Relaxed structures from a DFT study of N on C's site at the extrinsic stacking fault on (111) in SiC (F-43m)

They can include metastable forms and reference structures, such as a clean host or a free molecule. Learned potentials proposed many of the starting structures, and made any amorphous part.

A guest at one site (C119NSi120, charge +1), relaxed in r2SCAN:
240
Lattice="9.2414 -5.3355 0 0 10.671 0 0 0 25.1666" pbc="T T T"
C 4.621 -2.667 1.879
C 7.702 -2.667 1.879
C 0.001 0 1.879
C 3.081 0 1.879
C 6.161 0 1.879
C 1.541 2.668 1.879
C 4.621 2.668 1.879
C 7.702 2.668 1.879
C 0.001 5.336 1.879
C 3.081 5.336 1.879
C 6.161 5.336 1.879
C 1.541 8.003 1.879
Si 6.161 -3.557 2.506
Si 1.541 -0.889 2.506
Si 4.621 -0.889 2.506
Si 7.702 -0.889 2.506
Si 0.001 1.779 2.506
Si 3.081 1.779 2.506
Si 6.161 1.779 2.506
Si 1.541 4.447 2.506
Si 4.621 4.446 2.506
Si 7.702 4.447 2.506
Si 0.001 7.114 2.506
Si 3.081 7.114 2.506
C 6.162 -3.557 4.396
C 1.541 -0.889 4.396
C 4.621 -0.889 4.396
C 7.702 -0.889 4.396
C 0.001 1.779 4.396
C 3.081 1.779 4.396
C 6.161 1.779 4.396
C 1.541 4.447 4.396
C 4.621 4.446 4.396
C 7.702 4.447 4.396
C 0.001 7.114 4.396
C 3.081 7.114 4.396
Si 7.702 -4.446 5.02
Si 3.081 -1.778 5.02
Si 6.162 -1.778 5.02
Si 1.541 0.89 5.02
Si 4.621 0.889 5.02
Si 7.702 0.89 5.02
Si 0.001 3.557 5.02
Si 3.081 3.557 5.02
Si 6.161 3.557 5.02
Si 1.541 6.225 5.02
Si 4.621 6.225 5.02
Si 0.001 8.893 5.02
C 7.702 -4.446 6.913
C 3.081 -1.778 6.912
C 6.162 -1.779 6.913
C 1.541 0.889 6.913
C 4.621 0.889 6.913
C 7.702 0.89 6.913
C 0.001 3.557 6.912
C 3.08 3.557 6.913
C 6.161 3.557 6.912
C 1.541 6.226 6.913
C 4.622 6.225 6.913
C 0.001 8.893 6.913
Si 4.622 -2.668 7.534
Si 7.703 -2.668 7.534
Si 0.001 0 7.532
Si 3.08 0 7.534
Si 6.161 0 7.534
Si 1.54 2.668 7.534
Si 4.621 2.668 7.534
Si 7.701 2.669 7.534
Si 0.001 5.336 7.534
Si 3.081 5.336 7.534
Si 6.162 5.335 7.534
Si 1.541 8.004 7.534
C 4.621 -2.668 9.426
C 7.703 -2.669 9.43
C 0.001 0 9.429
C 3.079 -0.001 9.43
C 6.161 0 9.427
C 1.539 2.667 9.43
C 4.621 2.668 9.426
C 7.702 2.67 9.43
C 0.001 5.336 9.426
C 3.081 5.336 9.427
C 6.163 5.335 9.43
C 1.541 8.005 9.43
Si 6.16 -3.556 10.052
Si 1.539 -0.888 10.052
Si 4.622 -0.889 10.052
Si 7.702 -0.889 10.052
Si 0.001 1.777 10.052
Si 3.082 1.779 10.052
Si 6.161 1.779 10.052
Si 1.541 4.447 10.052
Si 4.621 4.446 10.052
Si 7.703 4.447 10.052
Si 0.001 7.113 10.052
Si 3.082 7.114 10.052
C 6.16 -3.556 11.95
C 1.535 -0.886 11.967
C 4.62 -0.889 11.951
C 7.702 -0.891 11.951
C 0.001 1.772 11.967
C 3.082 1.779 11.95
C 6.163 1.78 11.951
C 1.54 4.445 11.951
C 4.623 4.447 11.951
C 7.708 4.45 11.967
C 0.001 7.113 11.95
C 3.08 7.115 11.951
Si 0 0 12.545
Si 4.62 -2.667 12.571
Si 7.696 -2.666 12.568
Si 3.085 0.004 12.568
Si 6.162 0 12.571
Si 1.546 2.67 12.568
Si 4.623 2.669 12.571
Si 7.703 2.662 12.568
Si 0.001 5.334 12.571
Si 3.081 5.336 12.571
Si 6.157 5.339 12.568
Si 1.54 7.998 12.568
C 4.622 -2.668 14.46
C 7.714 -2.682 14.458
N 0.001 0 14.458
C 3.062 -0.003 14.458
C 6.162 0 14.46
C 1.529 2.653 14.458
C 4.621 2.668 14.46
C 7.708 2.686 14.458
C 0.001 5.336 14.46
C 3.081 5.336 14.46
C 6.18 5.332 14.458
C 1.534 8.021 14.458
Si 7.683 -4.436 15.103
Si 3.085 -1.781 15.099
Si 6.161 -1.781 15.099
Si 1.559 0.9 15.103
Si 4.62 0.891 15.099
Si 7.704 0.89 15.099
Si 0.001 3.562 15.1
Si 3.082 3.555 15.099
Si 6.157 3.555 15.1
Si 1.538 6.226 15.099
Si 4.623 6.227 15.099
Si 0.001 8.871 15.103
C 7.713 -4.452 16.972
C 3.083 -1.78 16.985
C 6.164 -1.78 16.985
C 1.53 0.883 16.972
C 4.619 0.888 16.985
C 7.702 0.892 16.985
C 0.001 3.56 16.985
C 3.079 3.556 16.985
C 6.159 3.556 16.985
C 1.541 6.228 16.985
C 4.624 6.224 16.985
C 0.001 8.905 16.972
Si 4.624 -2.669 17.619
Si 7.705 -2.663 17.616
Si 0.001 0 17.626
Si 3.083 -0.004 17.616
Si 6.162 0 17.617
Si 1.538 2.672 17.616
Si 4.619 2.666 17.619
Si 7.697 2.668 17.616
Si 0.001 5.339 17.619
Si 3.081 5.336 17.617
Si 6.159 5.331 17.616
Si 1.546 8.004 17.616
C 4.621 -2.667 19.498
C 7.702 -2.67 19.495
C 0.001 0 19.498
C 3.079 0.001 19.495
C 6.162 0 19.497
C 1.54 2.665 19.495
C 4.621 2.668 19.498
C 7.704 2.67 19.495
C 0.001 5.336 19.498
C 3.081 5.336 19.497
C 6.164 5.337 19.495
C 1.539 8.005 19.495
Si 6.161 -3.556 20.131
Si 1.542 -0.889 20.132
Si 4.621 -0.889 20.13
Si 7.702 -0.889 20.13
Si 0.001 1.78 20.132
Si 3.081 1.779 20.131
Si 6.162 1.779 20.13
Si 1.541 4.446 20.13
Si 4.621 4.447 20.13
Si 7.701 4.446 20.132
Si 0.001 7.114 20.131
Si 3.081 7.114 20.13
C 6.162 -3.557 22.013
C 1.541 -0.889 22.014
C 4.621 -0.888 22.013
C 7.702 -0.89 22.013
C 0.001 1.779 22.014
C 3.081 1.779 22.013
C 6.162 1.779 22.013
C 1.541 4.446 22.013
C 4.622 4.447 22.013
C 7.702 4.447 22.014
C 0.001 7.114 22.013
C 3.08 7.115 22.013
Si 7.701 -4.446 22.645
Si 3.081 -1.778 22.645
Si 6.161 -1.778 22.644
Si 1.541 0.89 22.645
Si 4.622 0.89 22.644
Si 7.702 0.889 22.644
Si 0.001 3.557 22.645
Si 3.081 3.557 22.644
Si 6.162 3.557 22.645
Si 1.541 6.225 22.644
Si 4.621 6.225 22.644
Si 0.001 8.893 22.645
C 7.702 -4.446 24.53
C 3.081 -1.778 24.53
C 6.161 -1.778 24.529
C 1.541 0.89 24.53
C 4.621 0.89 24.529
C 7.702 0.889 24.529
C 0.001 3.557 24.53
C 3.081 3.557 24.529
C 6.162 3.557 24.53
C 1.541 6.225 24.529
C 4.621 6.225 24.529
C 0.001 8.893 24.53
Si 4.621 -2.667 25.159
Si 7.702 -2.667 25.159
Si 0.001 0 25.159
Si 3.081 0 25.159
Si 6.161 0 25.158
Si 1.541 2.668 25.159
Si 4.621 2.668 25.159
Si 7.702 2.668 25.159
Si 0.001 5.336 25.159
Si 3.081 5.336 25.158
Si 6.161 5.336 25.159
Si 1.541 8.003 25.159

A guest at one site (C119NSi120, charge +1), relaxed in r2SCAN:
240
Lattice="9.2414 -5.3355 0 0 10.671 0 0 0 25.1666" pbc="T T T"
C 4.621 -2.668 1.88
C 7.702 -2.668 1.88
C 0 -0.001 1.881
C 3.081 0 1.881
C 6.162 -0.001 1.881
C 1.541 2.667 1.881
C 4.621 2.667 1.881
C 7.701 2.667 1.88
C 0.001 5.335 1.88
C 3.081 5.336 1.881
C 6.161 5.335 1.88
C 1.541 8.003 1.88
Si 6.161 -3.557 2.504
Si 1.541 -0.89 2.505
Si 4.621 -0.89 2.505
Si 7.702 -0.89 2.505
Si 0.001 1.778 2.505
Si 3.081 1.778 2.505
Si 6.161 1.778 2.505
Si 1.541 4.446 2.505
Si 4.621 4.446 2.505
Si 7.701 4.445 2.505
Si 0 7.114 2.504
Si 3.081 7.115 2.505
C 6.161 -3.557 4.396
C 1.54 -0.889 4.398
C 4.621 -0.889 4.398
C 7.703 -0.89 4.398
C 0.001 1.778 4.398
C 3.081 1.778 4.398
C 6.161 1.778 4.398
C 1.541 4.446 4.398
C 4.621 4.446 4.398
C 7.7 4.445 4.398
C 0 7.114 4.396
C 3.081 7.115 4.398
Si 7.701 -4.447 5.018
Si 3.081 -1.777 5.02
Si 6.162 -1.779 5.018
Si 1.541 0.889 5.019
Si 4.621 0.889 5.019
Si 7.702 0.888 5.018
Si 0.002 3.556 5.02
Si 3.081 3.557 5.019
Si 6.16 3.556 5.02
Si 1.541 6.225 5.018
Si 4.621 6.225 5.018
Si 0 8.892 5.018
C 3.081 -1.775 6.918
C 6.163 -1.779 6.912
C 1.541 0.889 6.916
C 4.621 0.889 6.916
C 7.703 0.888 6.912
C 0.004 3.555 6.918
C 3.081 3.557 6.916
C 6.158 3.555 6.918
C 1.541 6.226 6.912
C 4.621 6.226 6.912
C 7.701 6.224 6.912
C -0.001 8.892 6.912
Si 4.622 -2.667 7.533
Si 7.702 -2.67 7.533
Si 3.081 0.003 7.534
Si 6.164 -0.002 7.532
Si 1.544 2.666 7.534
Si 4.618 2.666 7.534
Si 7.701 2.666 7.533
Si 0.002 5.336 7.533
Si 3.081 5.338 7.532
Si 6.16 5.336 7.533
Si 9.239 5.334 7.532
Si 1.539 8.004 7.533
C 4.622 -2.666 9.427
C 7.704 -2.67 9.426
C 3.081 0.007 9.446
C 6.164 -0.002 9.425
C 1.547 2.663 9.446
C 4.615 2.664 9.446
C 7.7 2.666 9.426
C 0.003 5.334 9.427
C 3.081 5.338 9.425
C 6.159 5.334 9.426
C 9.24 5.334 9.425
C 1.54 8.005 9.427
Si 3.081 1.778 10.032
Si 6.161 -3.557 10.053
Si 9.237 -3.563 10.052
Si 4.628 -0.891 10.052
Si 7.704 -0.891 10.054
Si 6.166 1.773 10.052
Si 7.699 4.444 10.054
Si 1.543 4.452 10.052
Si 4.619 4.452 10.052
Si 0 7.114 10.053
Si 3.081 7.117 10.054
Si 1.534 9.78 10.052
C 6.161 -3.557 11.948
C 1.545 -0.872 11.947
C 4.617 -0.872 11.947
C 7.703 -0.891 11.949
C 0.018 1.773 11.947
N 3.081 1.778 11.947
C 6.144 1.773 11.947
C 1.554 4.433 11.947
C 4.608 4.433 11.947
C 7.7 4.445 11.949
C 0 7.114 11.948
C 3.081 7.115 11.949
Si 4.62 -2.667 12.579
Si 7.703 -2.668 12.579
Si 3.081 -0.024 12.582
Si 6.167 -0.004 12.583
Si 1.521 2.679 12.582
Si 4.641 2.679 12.582
Si 7.7 2.668 12.579
Si 0.001 5.333 12.579
Si 3.081 5.342 12.583
Si 6.161 5.333 12.579
Si 9.236 5.332 12.583
Si 1.542 8.004 12.579
C 3.081 0.014 14.445
C 1.553 2.66 14.445
C 4.608 2.66 14.445
C 4.622 -2.665 14.459
C 7.704 -2.67 14.459
C 6.163 -0.001 14.461
C 7.699 2.665 14.459
C 0.003 5.334 14.459
C 3.081 5.337 14.461
C 6.158 5.334 14.459
C 9.24 5.334 14.461
C 1.54 8.006 14.459
Si 3.081 -1.78 15.094
Si 6.163 -1.78 15.099
Si 1.535 0.886 15.1
Si 4.626 0.886 15.1
Si 7.703 0.888 15.1
Si 0 3.557 15.094
Si 3.081 3.563 15.1
Si 6.162 3.557 15.094
Si 9.24 3.556 15.1
Si 1.541 6.227 15.1
Si 4.621 6.227 15.099
Si 7.7 6.223 15.099
C 3.081 -1.774 16.98
C 6.163 -1.779 16.985
C 1.541 0.889 16.983
C 4.621 0.889 16.983
C 7.703 0.888 16.985
C 0.005 3.554 16.98
C 3.081 3.556 16.983
C 6.157 3.554 16.98
C 9.24 3.556 16.985
C 1.541 6.226 16.985
C 4.621 6.226 16.985
C 7.701 6.223 16.985
Si 4.622 -2.667 17.615
Si 7.703 -2.669 17.615
Si 3.081 0.001 17.617
Si 6.163 -0.001 17.617
Si 1.542 2.667 17.617
Si 4.62 2.667 17.617
Si 7.701 2.666 17.615
Si 0.002 5.335 17.615
Si 3.081 5.337 17.617
Si 6.16 5.335 17.615
Si 1.54 8.005 17.615
Si -0.001 10.67 17.617
C 4.621 -2.667 19.497
C 7.702 -2.668 19.497
C 0.001 0 19.498
C 3.081 0 19.498
C 6.161 0 19.498
C 1.541 2.667 19.498
C 4.621 2.667 19.498
C 7.701 2.668 19.497
C 0.001 5.334 19.497
C 3.081 5.335 19.498
C 6.161 5.334 19.497
C 1.541 8.004 19.497
Si 6.161 -3.557 20.129
Si 1.541 -0.889 20.13
Si 4.621 -0.889 20.13
Si 7.702 -0.89 20.13
Si 0.001 1.778 20.13
Si 3.081 1.778 20.131
Si 6.161 1.778 20.13
Si 1.541 4.446 20.13
Si 4.621 4.446 20.13
Si 7.701 4.446 20.13
Si 0 7.114 20.129
Si 3.081 7.114 20.13
C 6.161 -3.557 22.014
C 1.541 -0.889 22.015
C 4.621 -0.889 22.015
C 7.702 -0.89 22.014
C 0.001 1.778 22.015
C 3.081 1.778 22.015
C 6.161 1.778 22.015
C 1.541 4.446 22.015
C 4.621 4.446 22.015
C 7.702 4.446 22.014
C 0 7.114 22.014
C 3.081 7.114 22.014
Si 7.702 -4.447 22.643
Si 3.081 -1.779 22.644
Si 6.161 -1.779 22.643
Si 1.541 0.889 22.644
Si 4.621 0.889 22.644
Si 7.702 0.889 22.643
Si 0 3.557 22.644
Si 3.081 3.557 22.644
Si 6.161 3.557 22.644
Si 1.541 6.225 22.643
Si 4.621 6.225 22.643
Si 0 8.892 22.643
C 7.702 -4.447 24.531
C 3.081 -1.779 24.531
C 6.161 -1.779 24.531
C 1.541 0.889 24.531
C 4.621 0.889 24.531
C 7.702 0.889 24.531
C 0.001 3.557 24.531
C 3.081 3.557 24.531
C 6.161 3.557 24.531
C 1.541 6.225 24.531
C 4.621 6.225 24.531
C 0 8.892 24.531
Si 4.621 -2.668 25.157
Si 7.702 -2.668 25.157
Si 0 0 25.158
Si 3.081 0 25.158
Si 6.162 0 25.158
Si 1.541 2.667 25.158
Si 4.621 2.667 25.158
Si 7.702 2.667 25.157
Si 0.001 5.335 25.157
Si 3.081 5.335 25.158
Si 6.161 5.335 25.157
Si 1.541 8.003 25.157

A guest at one site (C119NSi120, charge +1), relaxed in r2SCAN:
240
Lattice="9.2414 -5.3355 0 0 10.671 0 0 0 25.1666" pbc="T T T"
C 4.62 -2.668 1.878
C 7.701 -2.668 1.878
C 0 0 1.878
C 3.08 0 1.878
C 6.161 0 1.878
C 1.54 2.668 1.878
C 4.621 2.668 1.878
C 7.701 2.668 1.878
C 0 5.335 1.878
C 3.08 5.335 1.878
C 6.161 5.335 1.878
C 1.54 8.003 1.878
Si 6.161 -3.557 2.507
Si 1.54 -0.89 2.507
Si 4.621 -0.889 2.507
Si 7.701 -0.889 2.507
Si 0 1.778 2.507
Si 3.081 1.778 2.507
Si 6.161 1.778 2.507
Si 1.54 4.446 2.507
Si 4.621 4.446 2.507
Si 7.701 4.446 2.507
Si 0 7.114 2.507
Si 3.08 7.114 2.507
C 6.161 -3.557 4.395
C 1.54 -0.89 4.394
C 4.621 -0.889 4.395
C 7.701 -0.889 4.395
C 0 1.778 4.394
C 3.081 1.778 4.394
C 6.161 1.778 4.395
C 1.54 4.446 4.395
C 4.621 4.446 4.395
C 7.701 4.446 4.395
C 0 7.114 4.395
C 3.08 7.114 4.395
Si 7.701 -4.446 5.021
Si 3.08 -1.779 5.021
Si 6.161 -1.779 5.021
Si 1.54 0.889 5.021
Si 4.621 0.889 5.021
Si 7.701 0.889 5.022
Si 0 3.557 5.021
Si 3.08 3.557 5.021
Si 6.161 3.557 5.021
Si 1.54 6.225 5.021
Si 4.621 6.225 5.022
Si 0 8.892 5.021
C 7.701 -4.446 6.911
C 3.08 -1.779 6.911
C 6.161 -1.779 6.912
C 1.54 0.889 6.911
C 4.621 0.889 6.911
C 7.701 0.889 6.912
C 0 3.557 6.911
C 3.08 3.557 6.911
C 6.161 3.557 6.912
C 1.54 6.225 6.912
C 4.621 6.225 6.912
C 0 8.892 6.911
Si 4.621 -2.668 7.535
Si 7.701 -2.668 7.535
Si 0 0 7.535
Si 3.08 0 7.535
Si 6.161 0 7.535
Si 1.54 2.668 7.535
Si 4.621 2.668 7.535
Si 7.701 2.668 7.535
Si 0 5.335 7.535
Si 3.08 5.335 7.535
Si 6.161 5.335 7.535
Si 1.54 8.003 7.535
C 4.62 -2.667 9.428
C 7.701 -2.668 9.427
C 0 0 9.427
C 3.08 0 9.427
C 6.16 0 9.428
C 1.54 2.667 9.427
C 4.62 2.667 9.427
C 7.701 2.668 9.428
C 0 5.335 9.428
C 3.08 5.335 9.428
C 6.162 5.335 9.428
C 1.54 8.003 9.427
Si 6.161 -3.557 10.053
Si 1.54 -0.889 10.053
Si 4.619 -0.889 10.055
Si 7.701 -0.889 10.053
Si 0 1.778 10.053
Si 3.08 1.778 10.053
Si 6.161 1.779 10.053
Si 1.54 4.445 10.055
Si 4.621 4.446 10.053
Si 7.702 4.447 10.055
Si 0 7.113 10.053
Si 3.08 7.113 10.053
C 6.16 -3.556 11.952
C 1.54 -0.889 11.955
C 4.618 -0.888 11.957
C 7.7 -0.889 11.952
C 0 1.778 11.955
C 3.081 1.778 11.955
C 6.162 1.779 11.952
C 1.54 4.442 11.957
C 4.622 4.446 11.952
C 7.704 4.448 11.957
C 0 7.113 11.952
C 3.08 7.113 11.952
Si 7.699 -2.666 12.569
Si 0.003 0.002 12.571
Si 3.077 0.002 12.571
Si 6.161 0.001 12.571
Si 9.24 -0.001 12.571
Si 1.54 2.664 12.571
Si 4.623 2.669 12.569
Si 7.703 2.667 12.571
Si 3.082 5.334 12.571
Si 6.161 5.337 12.571
Si 1.54 8 12.569
Si 4.619 8.003 12.571
C 4.619 -2.667 14.463
C 7.699 -2.667 14.462
C 0.006 0.004 14.482
C 3.074 0.004 14.482
C 6.159 0.001 14.463
C 1.54 2.66 14.482
C 4.623 2.669 14.462
C 7.703 2.668 14.463
C 0 5.333 14.463
C 3.081 5.333 14.463
C 6.163 5.337 14.463
C 1.54 8.001 14.462
Si 7.697 -4.441 15.089
Si 6.158 -1.777 15.091
Si 9.235 -1.777 15.089
Si 1.54 0.889 15.068
Si 4.625 0.894 15.089
Si 7.701 0.889 15.091
Si 3.087 3.558 15.089
Si 6.163 3.558 15.091
Si 1.54 6.222 15.091
Si 4.621 6.225 15.091
Si 0.002 8.886 15.089
Si 3.078 8.886 15.089
C 7.719 -4.441 16.985
C 3.067 -1.766 16.985
C 6.159 -1.778 16.986
N 1.54 0.889 16.984
C 4.603 0.894 16.985
C 7.701 0.889 16.985
C 0.004 3.539 16.985
C 3.076 3.539 16.985
C 6.163 3.558 16.986
C 1.54 6.223 16.986
C 4.621 6.225 16.985
C 0.013 8.905 16.985
Si 4.621 -2.666 17.617
Si 7.695 -2.665 17.621
Si 3.1 -0.012 17.619
Si 6.159 -0.001 17.617
Si 1.54 2.691 17.619
Si 4.626 2.671 17.621
Si 7.701 2.669 17.617
Si 0.001 5.334 17.617
Si 3.079 5.334 17.617
Si 6.162 5.335 17.617
Si 9.221 5.324 17.619
Si 1.54 7.997 17.621
C 4.618 -2.667 19.498
C 7.699 -2.667 19.5
C 0.013 0.007 19.483
C 3.068 0.007 19.483
C 6.159 0.002 19.498
C 1.54 2.653 19.483
C 4.622 2.669 19.5
C 7.704 2.669 19.498
C -0.001 5.332 19.498
C 3.081 5.332 19.498
C 6.163 5.337 19.498
C 1.54 8.001 19.5
Si 6.159 -3.556 20.134
Si 9.236 -3.554 20.133
Si 4.622 -0.89 20.128
Si 7.699 -0.888 20.134
Si 3.086 1.781 20.133
Si 6.163 1.779 20.134
Si 1.54 4.447 20.128
Si 4.623 4.447 20.134
Si 7.7 4.446 20.128
Si 0 7.112 20.134
Si 3.081 7.112 20.134
Si 1.54 9.776 20.133
C 6.16 -3.556 22.014
C 1.54 -0.889 22.011
C 4.616 -0.887 22.008
C 7.7 -0.889 22.014
C 0.001 1.778 22.011
C 3.08 1.778 22.011
C 6.162 1.779 22.014
C 1.54 4.441 22.008
C 4.622 4.447 22.014
C 7.705 4.449 22.008
C 0 7.113 22.014
C 3.08 7.113 22.014
Si 7.701 -4.445 22.646
Si 6.159 -1.778 22.645
Si 9.24 -1.779 22.646
Si 1.54 0.889 22.646
Si 4.621 0.89 22.646
Si 7.701 0.889 22.648
Si 3.082 3.557 22.646
Si 6.163 3.558 22.645
Si 1.54 6.223 22.645
Si 4.621 6.225 22.648
Si 0.001 8.891 22.646
Si 3.08 8.891 22.646
C 7.701 -4.446 24.528
C 3.08 -1.779 24.528
C 6.159 -1.778 24.528
C 1.54 0.889 24.528
C 4.62 0.889 24.528
C 7.701 0.889 24.53
C 0 3.556 24.528
C 3.081 3.556 24.528
C 6.162 3.558 24.528
C 1.54 6.223 24.528
C 4.621 6.225 24.53
C 0 8.892 24.528
Si 4.62 -2.668 25.16
Si 7.7 -2.667 25.159
Si 0 0 25.16
Si 3.08 0 25.16
Si 6.161 0 25.16
Si 1.54 2.668 25.16
Si 4.621 2.668 25.159
Si 7.702 2.668 25.16
Si 0 5.335 25.16
Si 3.081 5.335 25.16
Si 6.161 5.336 25.16
Si 1.54 8.002 25.159

A guest at one site (C119NSi120, charge +1), relaxed in r2SCAN:
240
Lattice="9.2414 -5.3355 0 0 10.671 0 0 0 25.1666" pbc="T T T"
C 4.622 -2.669 1.882
C 7.701 -2.668 1.882
C 0 -0.001 1.882
C 3.08 -0.001 1.882
C 6.161 -0.001 1.881
C 1.54 2.667 1.882
C 4.619 2.666 1.882
C 7.701 2.667 1.882
C 0 5.336 1.883
C 3.08 5.335 1.881
C 6.161 5.334 1.882
C 1.54 8.003 1.882
Si 6.162 -3.559 2.505
Si 1.54 -0.89 2.503
Si 4.621 -0.89 2.503
Si 7.701 -0.889 2.503
Si 0 1.778 2.503
Si 3.079 1.777 2.505
Si 6.16 1.777 2.503
Si 1.54 4.447 2.503
Si 4.62 4.445 2.503
Si 7.701 4.446 2.503
Si 0 7.115 2.505
Si 3.081 7.113 2.503
C 6.164 -3.559 4.402
C 1.54 -0.89 4.399
C 4.621 -0.891 4.396
C 7.701 -0.889 4.397
C 0 1.778 4.399
C 3.077 1.776 4.402
C 6.159 1.777 4.396
C 1.54 4.447 4.396
C 4.619 4.445 4.396
C 7.701 4.446 4.399
C 0 7.117 4.402
C 3.081 7.113 4.396
Si 7.704 -4.449 5.017
Si 3.082 -1.78 5.016
Si 6.162 -1.778 5.018
Si 1.537 0.887 5.017
Si 4.62 0.887 5.018
Si 7.7 0.89 5.018
Si 0 3.559 5.016
Si 3.079 3.557 5.018
Si 6.158 3.555 5.016
Si 1.541 6.225 5.018
Si 4.621 6.223 5.018
Si 0 8.896 5.017
C 7.708 -4.451 6.929
C 3.082 -1.78 6.91
C 6.163 -1.78 6.912
C 1.533 0.885 6.929
C 4.619 0.887 6.912
C 7.701 0.891 6.912
C 0 3.558 6.91
C 3.078 3.555 6.912
C 6.159 3.556 6.91
C 1.54 6.226 6.912
C 4.622 6.223 6.912
C 0 8.9 6.929
Si 4.622 -2.669 7.534
Si 7.703 -2.663 7.531
Si 0 -0.001 7.511
Si 3.084 -0.005 7.531
Si 6.161 -0.001 7.534
Si 1.538 2.673 7.531
Si 4.618 2.666 7.534
Si 7.695 2.666 7.531
Si 0 5.337 7.534
Si 3.08 5.335 7.534
Si 6.157 5.331 7.531
Si 1.546 8.001 7.531
C 4.62 -2.668 9.423
C 7.708 -2.686 9.421
N 0 -0.001 9.424
C 3.062 0.002 9.421
C 6.161 -0.001 9.423
C 1.533 2.649 9.421
C 4.621 2.667 9.423
C 7.713 2.682 9.421
C 0 5.334 9.423
C 3.08 5.335 9.423
C 6.179 5.338 9.421
C 1.528 8.017 9.421
Si 6.157 -3.555 10.062
Si 1.559 -0.901 10.066
Si 4.619 -0.892 10.062
Si 7.704 -0.89 10.062
Si 0 1.799 10.067
Si 3.084 1.78 10.062
Si 6.16 1.78 10.062
Si 1.538 4.445 10.062
Si 4.622 4.444 10.062
Si 7.683 4.435 10.066
Si 0 7.109 10.062
Si 3.081 7.116 10.062
C 6.159 -3.556 11.948
C 1.53 -0.884 11.935
C 4.618 -0.889 11.948
C 7.702 -0.893 11.948
C 0 1.765 11.936
C 3.083 1.779 11.948
C 6.164 1.779 11.948
C 1.54 4.442 11.948
C 4.624 4.447 11.948
C 7.712 4.452 11.935
C 0 7.11 11.948
C 3.078 7.115 11.948
Si 4.618 -2.667 12.581
Si 7.696 -2.669 12.579
Si 0 -0.001 12.589
Si 3.083 0.004 12.579
Si 6.161 -0.001 12.579
Si 1.546 2.666 12.579
Si 4.624 2.669 12.581
Si 7.705 2.663 12.579
Si 0 5.331 12.581
Si 3.081 5.335 12.579
Si 6.159 5.339 12.579
Si 1.538 7.998 12.579
C 4.621 -2.669 14.46
C 7.704 -2.67 14.457
C 0.001 -0.001 14.461
C 3.079 -0.002 14.457
C 6.162 -0.001 14.459
C 1.539 2.665 14.457
C 4.621 2.667 14.46
C 7.702 2.669 14.457
C 0.001 5.335 14.46
C 3.081 5.335 14.459
C 6.164 5.334 14.457
C 1.541 8.005 14.457
Si 7.701 -4.447 15.099
Si 3.082 -1.78 15.098
Si 6.162 -1.779 15.097
Si 1.542 0.889 15.099
Si 4.621 0.888 15.097
Si 7.702 0.889 15.097
Si 0.001 3.556 15.098
Si 3.081 3.556 15.097
Si 6.161 3.556 15.098
Si 1.541 6.224 15.097
Si 4.622 6.224 15.097
Si 0.001 8.891 15.099
C 7.702 -4.447 16.986
C 3.081 -1.779 16.985
C 6.162 -1.78 16.985
C 1.541 0.888 16.986
C 4.621 0.888 16.985
C 7.702 0.889 16.985
C 0.001 3.556 16.986
C 3.08 3.556 16.985
C 6.162 3.556 16.985
C 1.541 6.225 16.985
C 4.622 6.223 16.985
C 0.001 8.892 16.986
Si 4.622 -2.669 17.615
Si 7.702 -2.669 17.616
Si 0.001 -0.001 17.616
Si 3.081 -0.001 17.616
Si 6.162 -0.001 17.615
Si 1.541 2.667 17.616
Si 4.621 2.667 17.615
Si 7.701 2.667 17.616
Si 0.001 5.335 17.615
Si 3.081 5.335 17.615
Si 6.162 5.334 17.616
Si 1.541 8.003 17.616
C 4.621 -2.669 19.499
C 7.702 -2.669 19.5
C 0 -0.001 19.5
C 3.081 -0.001 19.5
C 6.161 -0.001 19.499
C 1.541 2.667 19.5
C 4.621 2.667 19.499
C 7.702 2.667 19.5
C 0 5.335 19.499
C 3.081 5.335 19.499
C 6.161 5.335 19.5
C 1.541 8.002 19.5
Si 6.161 -3.558 20.129
Si 1.541 -0.89 20.129
Si 4.621 -0.89 20.129
Si 7.702 -0.89 20.129
Si 0 1.778 20.129
Si 3.081 1.778 20.129
Si 6.161 1.778 20.129
Si 1.541 4.446 20.129
Si 4.621 4.445 20.129
Si 7.702 4.445 20.129
Si 0 7.113 20.129
Si 3.081 7.113 20.129
C 6.161 -3.558 22.016
C 1.541 -0.89 22.016
C 4.621 -0.89 22.016
C 7.701 -0.89 22.016
C 0 1.778 22.016
C 3.081 1.778 22.016
C 6.161 1.778 22.016
C 1.54 4.446 22.016
C 4.621 4.445 22.016
C 7.701 4.445 22.016
C 0 7.113 22.016
C 3.081 7.113 22.016
Si 7.701 -4.447 22.643
Si 3.081 -1.779 22.643
Si 6.161 -1.779 22.642
Si 1.541 0.888 22.643
Si 4.621 0.888 22.642
Si 7.701 0.889 22.642
Si 0 3.556 22.643
Si 3.081 3.556 22.642
Si 6.161 3.556 22.643
Si 1.54 6.224 22.642
Si 4.621 6.224 22.642
Si 0 8.892 22.643
C 7.701 -4.447 24.532
C 3.081 -1.779 24.533
C 6.161 -1.779 24.532
C 1.54 0.888 24.532
C 4.621 0.888 24.532
C 7.701 0.889 24.532
C 0 3.557 24.533
C 3.08 3.556 24.532
C 6.161 3.556 24.533
C 1.54 6.224 24.532
C 4.621 6.224 24.532
C 0 8.892 24.532
Si 4.621 -2.669 25.156
Si 7.701 -2.668 25.156
Si 0 -0.001 25.156
Si 3.081 -0.001 25.156
Si 6.161 -0.001 25.156
Si 1.54 2.667 25.156
Si 4.62 2.667 25.156
Si 7.701 2.667 25.156
Si 0 5.336 25.156
Si 3.08 5.335 25.156
Si 6.161 5.335 25.156
Si 1.54 8.003 25.156
